Relaxed structures from a DFT study of these cases:
- WCl5 adsorbed on a full inhibitor layer of acetic acid (bound by AcOH + OH* → C2H3O2* + H2O; 5.4 per nm²) on amorphous Al2O3 with 7.2 OH per nm²
- the reaction [C2H3O2]* + WCl5 → Cl* + [C2H3O2]WCl4* at a full inhibitor layer of acetic acid (bound by AcOH + OH* → C2H3O2* + H2O; 5.4 per nm²) on amorphous Al2O3 with 7.2 OH per nm²
- the reaction O-H* + WCl5 → O-WCl4* + HCl at a full inhibitor layer of acetic acid (bound by AcOH + OH* → C2H3O2* + H2O; 5.4 per nm²) on amorphous Al2O3 with 7.2 OH per nm²
- WCl5 adsorbed on a full inhibitor layer of acetic acid (bound by AcOH + OH* → C2H3O2* + H2O; 5.4 per nm²), less one molecule per cell, on amorphous Al2O3 with 7.2 OH per nm²
- the reaction [C2H3O2]* + WCl5 → Cl* + [C2H3O2]WCl4* at a full inhibitor layer of acetic acid (bound by AcOH + OH* → C2H3O2* + H2O; 5.4 per nm²), less one molecule per cell, on amorphous Al2O3 with 7.2 OH per nm²
- the reaction O-H* + WCl5 → O-WCl4* + HCl at a full inhibitor layer of acetic acid (bound by AcOH + OH* → C2H3O2* + H2O; 5.4 per nm²), less one molecule per cell, on amorphous Al2O3 with 7.2 OH per nm²

They can include metastable forms and reference structures, such as a clean host or a free molecule. Learned potentials proposed many of the starting structures, and made any amorphous part.

A slab (Al36C10Cl5H24O66W, net moment 1 μB), relaxed in r2SCAN+rVV10 with the first 52 atoms held:
142
Lattice="10.3634 0 0 -0.0736 10.699 0 0 0 30" pbc="T T F"
H 0.559 4.656 6
H 9.607 0.713 6.199
H 5.632 10.403 6.731
O 0.467 5.129 6.829
O 9.748 10.666 6.761
H 9.216 6.821 7.071
O 5.081 10.394 7.52
H 5.85 3.325 7.611
H 1.074 0.032 7.696
O 8.667 6.339 7.703
O 9.895 2.857 7.856
O 7.309 9.059 7.923
O 7.394 1.112 8.008
O 5.21 2.731 8.013
O 2.407 3.369 8.13
Al 9.449 4.684 8.081
Al 1.776 5.05 8.104
O 2.843 6.349 8.106
Al 8.641 10.293 8.097
O 1.708 0.529 8.281
Al 1.059 2.227 8.485
Al 5.694 1.061 8.626
O 7.882 4.029 8.639
O 9.609 8.793 8.656
Al 8.473 2.212 8.85
Al 5.698 9.097 8.78
Al 8.071 7.672 8.858
O 3.776 9.044 9.201
Al 3.864 3.176 9.336
O 0.419 4.942 9.326
O 9.387 0.712 9.424
Al 3.141 7.388 9.432
O 4.031 1.361 9.509
O 6.329 7.542 9.528
Al 2.936 10.63 9.5
O 5.972 10.427 9.972
Al 6.879 4.149 10.114
O 0.801 2.328 10.245
O 5.134 4.168 10.174
Al 10.305 8.272 10.16
O 1.593 7.613 10.329
O 9.011 7.104 10.36
O 7.605 2.534 10.503
O 2.728 4.054 10.619
Al 0.226 0.58 10.739
O 4.096 6.629 10.674
Al 0.954 4.024 10.781
O 1.936 10.629 10.955
O 7.274 5.504 11.122
Al 5.875 6.843 11.183
O 9.971 9.604 11.252
Al 4.009 4.947 11.604
Al 5.889 10.175 11.635
Al 8.892 5.908 11.681
O 10.043 4.513 11.93
Al 8.077 1.854 12.106
Al 1.976 7.303 12.102
O 6.37 8.49 12.116
O 9.762 1.27 12.29
O 2.434 5.659 12.548
O 4.413 10.595 12.516
O 6.845 0.672 12.566
O 5.274 5.943 12.616
O 0.291 7.47 12.728
Al 2.564 10.402 12.675
O 4.521 3.632 12.804
Al 10.042 9.136 12.919
O 2.879 8.533 13.03
O 2.35 1.434 13.242
O 7.719 3.202 13.213
O 8.566 5.9 13.432
O 0.891 10.181 13.559
Al 3.519 2.574 13.784
Al 6.065 3.453 13.756
Al 9.489 4.287 13.788
Al 6.901 8.549 13.832
Al 0.483 1.175 13.88
O 8.684 8.569 13.923
Al 5.442 0.373 14.017
Al 2.113 5.393 14.271
Al 5.068 6.12 14.306
O 0.176 2.881 14.352
Al 9.676 6.957 14.415
O 5.132 2.036 14.508
O 0.413 5.514 14.589
O 5.496 7.785 14.643
H 1.541 3.32 14.707
O 2.508 3.712 14.716
Al 3.642 8.33 14.687
O 6.678 10.077 14.716
O 3.416 6.432 14.866
O 6.079 4.822 14.971
O 4.024 10.137 14.961
O 9.286 0.897 15.162
O 0.466 8.013 15.431
O 8.71 4.025 15.505
H 3.327 10.586 15.472
O 1.668 0.972 15.742
O 8.386 6.725 15.845
Al 7.986 10.542 15.782
Al 9.532 2.514 15.931
Al 7.533 5.181 15.943
O 2.502 8.515 16.114
C 1.336 8.075 16.335
H 8.259 7.532 16.392
C 1.511 1.553 16.844
O 7.003 0.762 16.943
O 8.326 9.158 16.886
O 0.589 2.422 17.05
O 8.375 2.424 17.449
O 6.931 5.138 17.612
H 3.238 0.614 17.712
C 7.358 1.731 17.688
C 1.05 7.605 17.716
H 0.009 7.323 17.836
H 1.69 6.738 17.911
C 2.391 1.232 18.006
H 9.479 5.18 18.121
C 8.846 9.518 18.062
O 9.505 10.534 18.178
Cl 3.797 4.742 18.432
Cl 5.122 7.661 18.361
H 1.336 8.369 18.438
H 2.728 2.151 18.485
H 5.716 2.76 18.518
H 1.779 0.691 18.732
C 7.434 5.234 18.777
C 6.487 2.056 18.853
H 8.297 7.612 18.898
C 8.888 4.982 19.016
H 5.985 1.161 19.215
H 9.02 3.922 19.245
C 8.491 8.633 19.215
H 7.559 9.004 19.649
H 7.052 2.53 19.651
O 6.725 5.531 19.769
H 9.24 5.566 19.862
H 9.264 8.668 19.979
W 4.72 6.169 20.078
Cl 2.636 6.877 20.678
Cl 4.761 4.43 21.548
Cl 5.684 7.659 21.564

A slab (Al36C10H24O66), relaxed in r2SCAN+rVV10 with the first 52 atoms held:
136
Lattice="10.3634 0 0 -0.0736 10.699 0 0 0 27.5" pbc="T T F"
H 0.559 4.656 6
H 9.607 0.713 6.199
H 5.632 10.403 6.731
O 0.467 5.129 6.829
O 9.748 10.666 6.761
H 9.216 6.821 7.071
O 5.081 10.394 7.52
H 5.85 3.325 7.611
H 1.074 0.032 7.696
O 8.667 6.339 7.703
O 9.895 2.857 7.856
O 7.309 9.059 7.923
O 7.394 1.112 8.008
O 5.21 2.731 8.013
O 2.407 3.369 8.13
Al 9.449 4.684 8.081
Al 1.776 5.05 8.104
O 2.843 6.349 8.106
Al 8.641 10.293 8.097
O 1.708 0.529 8.281
Al 1.059 2.227 8.485
Al 5.694 1.061 8.626
O 7.882 4.029 8.639
O 9.609 8.793 8.656
Al 8.473 2.212 8.85
Al 5.698 9.097 8.78
Al 8.071 7.672 8.858
O 3.776 9.044 9.201
Al 3.864 3.176 9.336
O 0.419 4.942 9.326
O 9.387 0.712 9.424
Al 3.141 7.388 9.432
O 4.031 1.361 9.509
O 6.329 7.542 9.528
Al 2.936 10.63 9.5
O 5.972 10.427 9.972
Al 6.879 4.149 10.114
O 0.801 2.328 10.245
O 5.134 4.168 10.174
Al 10.305 8.272 10.16
O 1.593 7.613 10.329
O 9.011 7.104 10.36
O 7.605 2.534 10.503
O 2.728 4.054 10.619
Al 0.226 0.58 10.739
O 4.096 6.629 10.674
Al 0.954 4.024 10.781
O 1.936 10.629 10.955
O 7.274 5.504 11.122
Al 5.875 6.843 11.183
O 9.971 9.604 11.252
Al 4.009 4.947 11.604
Al 5.888 10.175 11.636
Al 8.894 5.904 11.678
O 10.041 4.507 11.928
Al 8.069 1.858 12.104
Al 1.975 7.304 12.1
O 6.371 8.492 12.123
O 9.754 1.266 12.288
O 2.433 5.662 12.546
O 4.409 10.596 12.511
O 6.839 0.679 12.561
O 5.274 5.947 12.62
O 0.298 7.473 12.737
Al 2.563 10.4 12.675
O 4.527 3.633 12.802
Al 10.042 9.132 12.922
O 2.878 8.533 13.028
O 2.339 1.436 13.23
O 7.718 3.202 13.215
O 8.571 5.905 13.421
O 0.89 10.18 13.57
Al 3.513 2.577 13.771
Al 6.066 3.457 13.772
Al 9.468 4.288 13.794
Al 6.903 8.553 13.842
Al 0.47 1.176 13.855
O 8.687 8.573 13.932
Al 5.433 0.376 14.013
O 0.187 2.882 14.342
Al 2.109 5.4 14.268
Al 5.085 6.119 14.312
Al 9.665 6.952 14.428
O 5.118 2.036 14.508
O 0.409 5.512 14.594
H 1.523 3.325 14.665
O 2.502 3.716 14.701
O 5.494 7.792 14.65
Al 3.637 8.323 14.681
O 6.678 10.094 14.71
O 3.425 6.425 14.868
O 6.084 4.819 14.99
O 4.014 10.134 14.955
O 9.339 0.891 15.191
O 8.706 4.005 15.508
O 0.45 7.994 15.482
H 3.32 10.597 15.461
O 1.775 1.014 15.772
O 8.361 6.704 15.834
Al 7.98 10.579 15.775
Al 9.583 2.525 15.947
Al 7.525 5.14 16.034
O 2.506 8.502 16.122
H 8.228 7.506 16.38
C 1.309 8.174 16.377
C 1.692 1.746 16.785
O 7.022 0.872 16.895
O 8.238 9.181 16.874
O 0.695 2.519 17.012
H 3.611 1.112 17.52
O 8.518 2.388 17.501
C 7.471 1.737 17.722
O 6.961 5.048 17.68
C 2.792 1.771 17.801
C 0.953 8.036 17.821
H 3.159 2.795 17.899
H 9.517 5.37 17.93
H 0.003 7.525 17.941
C 8.516 9.452 18.15
H 1.746 7.499 18.341
H 0.881 9.034 18.259
O 9.138 10.444 18.474
H 7.763 7.503 18.693
H 2.389 1.479 18.772
H 6.01 2.827 18.774
C 7.557 5.097 18.87
C 9.07 5.084 18.884
C 6.687 1.989 18.961
H 9.396 4.066 19.1
C 7.952 8.476 19.135
H 6.101 1.113 19.226
H 6.986 8.865 19.47
H 9.431 5.729 19.683
H 7.344 2.287 19.775
O 6.917 5.125 19.896
H 8.596 8.392 20.007

A slab (Al36C10H24O66), relaxed in r2SCAN+rVV10 with the first 52 atoms held:
136
Lattice="10.3634 0 0 -0.0736 10.699 0 0 0 27.5" pbc="T T F"
H 0.559 4.656 6
H 9.607 0.713 6.199
H 5.632 10.403 6.731
O 0.467 5.129 6.829
O 9.748 10.666 6.761
H 9.216 6.821 7.071
O 5.081 10.394 7.52
H 5.85 3.325 7.611
H 1.074 0.032 7.696
O 8.667 6.339 7.703
O 9.895 2.857 7.856
O 7.309 9.059 7.923
O 7.394 1.112 8.008
O 5.21 2.731 8.013
O 2.407 3.369 8.13
Al 9.449 4.684 8.081
Al 1.776 5.05 8.104
O 2.843 6.349 8.106
Al 8.641 10.293 8.097
O 1.708 0.529 8.281
Al 1.059 2.227 8.485
Al 5.694 1.061 8.626
O 7.882 4.029 8.639
O 9.609 8.793 8.656
Al 8.473 2.212 8.85
Al 5.698 9.097 8.78
Al 8.071 7.672 8.858
O 3.776 9.044 9.201
Al 3.864 3.176 9.336
O 0.419 4.942 9.326
O 9.387 0.712 9.424
Al 3.141 7.388 9.432
O 4.031 1.361 9.509
O 6.329 7.542 9.528
Al 2.936 10.63 9.5
O 5.972 10.427 9.972
Al 6.879 4.149 10.114
O 0.801 2.328 10.245
O 5.134 4.168 10.174
Al 10.305 8.272 10.16
O 1.593 7.613 10.329
O 9.011 7.104 10.36
O 7.605 2.534 10.503
O 2.728 4.054 10.619
Al 0.226 0.58 10.739
O 4.096 6.629 10.674
Al 0.954 4.024 10.781
O 1.936 10.629 10.955
O 7.274 5.504 11.122
Al 5.875 6.843 11.183
O 9.971 9.604 11.252
Al 4.009 4.947 11.604
Al 5.874 10.171 11.632
Al 8.895 5.907 11.678
O 10.04 4.522 11.911
Al 8.051 1.871 12.088
Al 2.002 7.296 12.111
O 6.397 8.509 12.115
O 9.724 1.27 12.235
O 4.416 10.62 12.541
O 6.847 0.667 12.556
O 2.448 5.639 12.569
O 5.264 5.942 12.63
O 4.534 3.581 12.747
O 0.328 7.47 12.743
Al 2.565 10.431 12.7
Al 10.069 9.122 12.923
O 2.88 8.571 13.027
O 7.719 3.213 13.187
O 2.346 1.451 13.38
O 8.599 5.915 13.429
O 0.875 10.237 13.544
Al 0.415 1.246 13.732
Al 6.073 3.486 13.731
Al 3.569 2.586 13.83
Al 9.476 4.29 13.785
Al 6.943 8.597 13.839
O 8.723 8.563 13.949
Al 5.533 0.409 14
O 0.14 2.9 14.238
Al 2.147 5.377 14.3
Al 5.101 6.153 14.341
Al 9.712 6.937 14.443
O 5.189 2.051 14.515
O 0.451 5.505 14.622
O 5.521 7.84 14.591
Al 3.677 8.354 14.661
O 6.79 10.147 14.739
O 2.89 3.849 14.879
O 6.107 4.822 14.94
O 3.425 6.505 14.854
O 4.116 10.162 14.949
O 9.521 0.885 15.244
O 0.542 8.028 15.417
O 8.707 4.006 15.517
Al 8.118 10.598 15.8
Al 9.724 2.592 15.896
H 2.855 3.766 15.894
O 8.48 6.661 15.9
H 3.917 10.413 15.856
Al 7.514 5.156 16.017
O 2.554 8.592 16.125
C 1.4 8.102 16.326
H 8.253 7.498 16.353
O 0.913 2.756 16.791
O 8.363 9.166 16.865
O 7.23 0.918 16.958
O 5.807 6.516 17.112
O 2.641 3.96 17.427
O 8.796 2.375 17.545
C 1.476 3.564 17.613
O 6.986 4.762 17.712
H 0.176 7.04 17.716
C 1.101 7.609 17.705
C 7.74 1.754 17.783
C 6.027 5.619 17.936
H 1.935 6.991 18.041
C 8.636 9.295 18.158
H 1.02 8.463 18.382
H 10.159 4.54 18.481
H 8.423 7.188 18.579
O 9.198 10.268 18.62
C 0.694 4.015 18.814
H 5.968 2.175 18.859
H 4.36 4.804 18.904
H 7.051 8.185 19.013
C 8.144 8.153 19.005
C 7.017 1.965 19.068
C 5.209 5.441 19.172
H 0.347 3.142 19.368
H 1.297 4.663 19.446
H 4.816 6.4 19.503
H 7.069 1.038 19.641
H 7.462 2.781 19.628
H 5.78 4.955 19.961
H 8.526 8.245 20.017

A slab (Al36C10Cl5H24O66W, net moment 1 μB), relaxed in r2SCAN+rVV10 with the first 52 atoms held:
142
Lattice="10.3634 0 0 -0.0736 10.699 0 0 0 30" pbc="T T F"
H 0.559 4.656 6
H 9.607 0.713 6.199
H 5.632 10.403 6.731
O 0.467 5.129 6.829
O 9.748 10.666 6.761
H 9.216 6.821 7.071
O 5.081 10.394 7.52
H 5.85 3.325 7.611
H 1.074 0.032 7.696
O 8.667 6.339 7.703
O 9.895 2.857 7.856
O 7.309 9.059 7.923
O 7.394 1.112 8.008
O 5.21 2.731 8.013
O 2.407 3.369 8.13
Al 9.449 4.684 8.081
Al 1.776 5.05 8.104
O 2.843 6.349 8.106
Al 8.641 10.293 8.097
O 1.708 0.529 8.281
Al 1.059 2.227 8.485
Al 5.694 1.061 8.626
O 7.882 4.029 8.639
O 9.609 8.793 8.656
Al 8.473 2.212 8.85
Al 5.698 9.097 8.78
Al 8.071 7.672 8.858
O 3.776 9.044 9.201
Al 3.864 3.176 9.336
O 0.419 4.942 9.326
O 9.387 0.712 9.424
Al 3.141 7.388 9.432
O 4.031 1.361 9.509
O 6.329 7.542 9.528
Al 2.936 10.63 9.5
O 5.972 10.427 9.972
Al 6.879 4.149 10.114
O 0.801 2.328 10.245
O 5.134 4.168 10.174
Al 10.305 8.272 10.16
O 1.593 7.613 10.329
O 9.011 7.104 10.36
O 7.605 2.534 10.503
O 2.728 4.054 10.619
Al 0.226 0.58 10.739
O 4.096 6.629 10.674
Al 0.954 4.024 10.781
O 1.936 10.629 10.955
O 7.274 5.504 11.122
Al 5.875 6.843 11.183
O 9.971 9.604 11.252
Al 4.009 4.947 11.604
Al 5.877 10.167 11.63
Al 8.895 5.903 11.675
O 10.039 4.519 11.911
Al 8.052 1.868 12.087
Al 2.001 7.302 12.111
O 6.393 8.506 12.123
O 9.725 1.269 12.239
O 4.419 10.628 12.525
O 6.858 0.654 12.559
O 2.446 5.644 12.564
O 5.263 5.945 12.63
O 4.528 3.586 12.749
O 0.328 7.474 12.745
Al 2.57 10.435 12.703
Al 10.067 9.126 12.926
O 2.88 8.572 13.032
O 7.72 3.213 13.183
O 2.346 1.454 13.389
O 8.594 5.911 13.423
O 0.875 10.241 13.544
Al 0.414 1.245 13.739
Al 6.073 3.489 13.725
Al 3.571 2.587 13.839
Al 9.463 4.286 13.788
Al 6.941 8.599 13.848
O 8.719 8.559 13.946
Al 5.535 0.408 13.992
O 0.128 2.895 14.247
Al 2.142 5.379 14.29
Al 5.093 6.154 14.339
Al 9.704 6.934 14.431
O 5.198 2.05 14.5
O 0.447 5.505 14.617
O 5.519 7.839 14.606
Al 3.674 8.363 14.671
O 6.786 10.148 14.758
O 2.89 3.857 14.876
O 6.099 4.822 14.935
O 3.417 6.512 14.854
O 4.105 10.162 14.923
O 9.526 0.878 15.28
O 0.536 8.049 15.4
O 8.692 4.009 15.522
H 3.869 10.513 15.791
Al 8.096 10.615 15.836
Al 9.72 2.603 15.909
H 2.817 3.831 15.891
O 8.487 6.657 15.893
Al 7.495 5.163 16.03
O 2.538 8.588 16.148
H 8.269 7.497 16.342
C 1.417 7.992 16.288
O 0.905 2.845 16.804
O 8.361 9.168 16.9
O 7.224 0.968 16.968
O 5.904 6.445 17.095
O 2.535 4.2 17.389
H 0.359 6.525 17.4
Cl 4.001 1.454 17.465
C 1.183 7.221 17.543
O 8.847 2.349 17.575
C 1.426 3.688 17.62
O 7.009 4.675 17.731
C 7.779 1.749 17.821
H 2.094 6.691 17.82
C 6.066 5.545 17.94
Cl 5.026 9.249 18.207
C 8.537 9.219 18.215
Cl 1.308 0.001 18.36
H 8.693 7.058 18.374
H 0.937 7.912 18.354
H 10.042 4.378 18.639
H 4.341 4.788 18.845
O 8.811 10.244 18.809
C 0.681 4.019 18.882
C 8.349 7.917 18.948
H 6.14 2.434 18.952
W 3.348 10.502 18.984
C 7.1 1.95 19.129
C 5.202 5.397 19.143
H 7.281 7.783 19.132
H 0.537 3.104 19.46
H 1.224 4.756 19.47
H 4.823 6.367 19.463
H 6.916 0.977 19.582
H 7.709 2.567 19.782
H 5.73 4.892 19.949
H 8.861 7.968 19.905
Cl 2.808 8.828 20.5
Cl 3.918 1.19 20.671

A slab (Al36C10Cl4H23O66W, net moment 1 μB), relaxed in r2SCAN+rVV10 with the first 52 atoms held:
140
Lattice="10.3634 0 0 -0.0736 10.699 0 0 0 30" pbc="T T F"
H 0.559 4.656 6
H 9.607 0.713 6.199
H 5.632 10.403 6.731
O 0.467 5.129 6.829
O 9.748 10.666 6.761
H 9.216 6.821 7.071
O 5.081 10.394 7.52
H 5.85 3.325 7.611
H 1.074 0.032 7.696
O 8.667 6.339 7.703
O 9.895 2.857 7.856
O 7.309 9.059 7.923
O 7.394 1.112 8.008
O 5.21 2.731 8.013
O 2.407 3.369 8.13
Al 9.449 4.684 8.081
Al 1.776 5.05 8.104
O 2.843 6.349 8.106
Al 8.641 10.293 8.097
O 1.708 0.529 8.281
Al 1.059 2.227 8.485
Al 5.694 1.061 8.626
O 7.882 4.029 8.639
O 9.609 8.793 8.656
Al 8.473 2.212 8.85
Al 5.698 9.097 8.78
Al 8.071 7.672 8.858
O 3.776 9.044 9.201
Al 3.864 3.176 9.336
O 0.419 4.942 9.326
O 9.387 0.712 9.424
Al 3.141 7.388 9.432
O 4.031 1.361 9.509
O 6.329 7.542 9.528
Al 2.936 10.63 9.5
O 5.972 10.427 9.972
Al 6.879 4.149 10.114
O 0.801 2.328 10.245
O 5.134 4.168 10.174
Al 10.305 8.272 10.16
O 1.593 7.613 10.329
O 9.011 7.104 10.36
O 7.605 2.534 10.503
O 2.728 4.054 10.619
Al 0.226 0.58 10.739
O 4.096 6.629 10.674
Al 0.954 4.024 10.781
O 1.936 10.629 10.955
O 7.274 5.504 11.122
Al 5.875 6.843 11.183
O 9.971 9.604 11.252
Al 4.009 4.947 11.604
Al 5.878 10.165 11.646
Al 8.89 5.902 11.662
O 10.034 4.527 11.898
Al 8.069 1.871 12.083
Al 2.005 7.3 12.117
O 6.41 8.509 12.13
O 9.738 1.278 12.235
O 6.866 0.658 12.564
O 2.451 5.642 12.562
O 5.26 5.949 12.623
Al 2.555 10.454 12.695
O 4.445 10.576 12.659
O 4.547 3.58 12.75
O 0.347 7.503 12.755
Al 10.079 9.146 12.925
O 2.888 8.584 13.047
O 7.728 3.223 13.153
O 2.379 1.467 13.333
O 8.588 5.943 13.399
O 0.884 10.263 13.536
Al 6.093 3.482 13.724
Al 0.416 1.277 13.758
Al 9.46 4.306 13.773
Al 3.585 2.591 13.853
Al 6.968 8.591 13.858
Al 5.615 0.425 14.028
O 8.746 8.581 13.958
O 0.192 2.953 14.229
Al 2.137 5.346 14.288
Al 5.107 6.119 14.334
Al 9.702 6.941 14.421
O 5.216 2.045 14.511
O 0.445 5.535 14.573
O 5.537 7.817 14.593
Al 3.728 8.31 14.63
O 3.428 6.495 14.839
O 6.822 10.14 14.786
O 2.921 3.859 14.891
O 6.108 4.803 14.925
O 9.497 0.985 15.183
O 4.189 10.107 15.238
O 0.608 8.036 15.426
O 8.655 4.023 15.463
Al 8.202 10.61 15.812
Al 9.77 2.721 15.911
H 2.909 3.875 15.933
O 8.515 6.654 15.881
Al 7.487 5.17 16.063
O 2.609 8.567 16.147
H 8.323 7.492 16.349
C 1.472 7.921 16.3
Cl 1.798 0.812 16.398
O 0.746 3.587 16.772
O 8.575 9.156 16.807
W 3.658 10.355 17.01
O 7.463 0.895 17.07
O 6.071 6.28 17.06
H 0.549 6.297 17.284
O 2.792 4.037 17.407
C 1.321 7.04 17.48
O 9.053 2.346 17.598
Cl 4.628 1.594 17.691
C 1.642 3.619 17.673
H 2.277 6.568 17.709
O 7.099 4.524 17.784
C 8.075 1.631 17.916
Cl 5.438 9.141 17.854
C 6.187 5.417 17.968
C 8.989 9.255 18.069
H 1.044 7.655 18.34
H 8.886 7.119 18.41
O 9.542 10.245 18.502
H 4.43 4.776 18.881
C 8.678 8.056 18.925
Cl 2.509 9.774 18.935
H 1.116 2.084 19.025
C 1.304 3.161 19.059
H 7.607 8.074 19.146
C 5.301 5.383 19.156
C 7.584 1.669 19.32
H 6.997 2.582 19.437
H 0.376 3.629 19.39
H 4.954 6.388 19.392
H 6.962 0.806 19.537
H 2.119 3.369 19.748
H 9.237 8.113 19.855
H 8.439 1.721 19.992
H 5.8 4.922 20.006

A slab (Al36C10H24O66), relaxed in r2SCAN+rVV10 with the first 52 atoms held:
136
Lattice="10.3634 0 0 -0.0736 10.699 0 0 0 27.5" pbc="T T F"
H 0.559 4.656 6
H 9.607 0.713 6.199
H 5.632 10.403 6.731
O 0.467 5.129 6.829
O 9.748 10.666 6.761
H 9.216 6.821 7.071
O 5.081 10.394 7.52
H 5.85 3.325 7.611
H 1.074 0.032 7.696
O 8.667 6.339 7.703
O 9.895 2.857 7.856
O 7.309 9.059 7.923
O 7.394 1.112 8.008
O 5.21 2.731 8.013
O 2.407 3.369 8.13
Al 9.449 4.684 8.081
Al 1.776 5.05 8.104
O 2.843 6.349 8.106
Al 8.641 10.293 8.097
O 1.708 0.529 8.281
Al 1.059 2.227 8.485
Al 5.694 1.061 8.626
O 7.882 4.029 8.639
O 9.609 8.793 8.656
Al 8.473 2.212 8.85
Al 5.698 9.097 8.78
Al 8.071 7.672 8.858
O 3.776 9.044 9.201
Al 3.864 3.176 9.336
O 0.419 4.942 9.326
O 9.387 0.712 9.424
Al 3.141 7.388 9.432
O 4.031 1.361 9.509
O 6.329 7.542 9.528
Al 2.936 10.63 9.5
O 5.972 10.427 9.972
Al 6.879 4.149 10.114
O 0.801 2.328 10.245
O 5.134 4.168 10.174
Al 10.305 8.272 10.16
O 1.593 7.613 10.329
O 9.011 7.104 10.36
O 7.605 2.534 10.503
O 2.728 4.054 10.619
Al 0.226 0.58 10.739
O 4.096 6.629 10.674
Al 0.954 4.024 10.781
O 1.936 10.629 10.955
O 7.274 5.504 11.122
Al 5.875 6.843 11.183
O 9.971 9.604 11.252
Al 4.009 4.947 11.604
Al 5.879 10.155 11.629
Al 8.894 5.907 11.699
O 10.037 4.501 11.925
Al 8.05 1.851 12.079
Al 1.972 7.291 12.096
O 6.387 8.501 12.135
O 9.735 1.279 12.246
O 2.437 5.656 12.542
O 4.403 10.592 12.507
O 6.834 0.663 12.552
O 5.262 5.95 12.641
O 4.552 3.58 12.729
O 0.292 7.449 12.722
Al 2.554 10.384 12.697
Al 10.033 9.095 12.918
O 2.864 8.535 13.023
O 7.734 3.188 13.182
O 2.336 1.389 13.34
O 8.568 5.875 13.453
O 0.856 10.178 13.567
Al 3.538 2.568 13.741
Al 6.078 3.442 13.712
Al 0.398 1.18 13.755
Al 9.487 4.261 13.8
O 8.691 8.54 13.938
Al 6.92 8.592 13.868
Al 5.456 0.389 13.981
O 0.307 2.894 14.289
Al 2.127 5.406 14.272
Al 5.13 6.124 14.364
O 5.132 2.034 14.49
Al 9.665 6.921 14.474
H 1.558 3.322 14.552
O 0.42 5.492 14.572
O 5.508 7.823 14.632
O 2.562 3.726 14.651
Al 3.648 8.296 14.658
O 6.713 10.161 14.744
O 6.128 4.767 14.919
O 3.441 6.438 14.856
O 4.043 10.131 14.911
O 9.458 0.942 15.137
O 8.736 3.845 15.503
O 0.461 7.966 15.513
Al 8.085 0.084 15.739
H 3.669 10.448 15.739
O 8.419 6.586 15.88
Al 9.918 2.569 16.004
Al 7.566 5.016 15.97
O 2.513 8.577 16.081
C 1.291 8.366 16.361
O 1.289 1.652 16.594
H 8.51 7.039 16.747
O 7.198 1.303 16.788
O 8.318 9.526 16.941
O 0.781 3.709 17.018
H 3.736 2.719 17.069
C 1.62 2.767 17.113
O 5.401 6.278 17.181
H 5.522 8.573 17.598
C 7.837 1.86 17.749
O 9.042 2.19 17.653
O 7.006 4.803 17.65
C 2.942 2.95 17.783
C 0.872 8.676 17.758
C 7.592 8.826 17.776
H 0.605 9.738 17.781
H 5.973 10.287 17.789
C 6.001 5.578 17.991
H 3.058 3.971 18.137
H -0.006 8.108 18.05
C 6.194 9.272 18.105
O 8.026 7.78 18.253
H 1.707 8.519 18.437
H 3.026 2.247 18.614
H 6.063 2.204 18.87
C 7.126 2.053 19.045
H 6.025 9.152 19.175
C 5.657 5.557 19.451
H 7.248 1.135 19.628
H 7.559 2.883 19.593
H 4.778 6.164 19.644
H 5.489 4.532 19.786
H 6.512 5.948 20.005
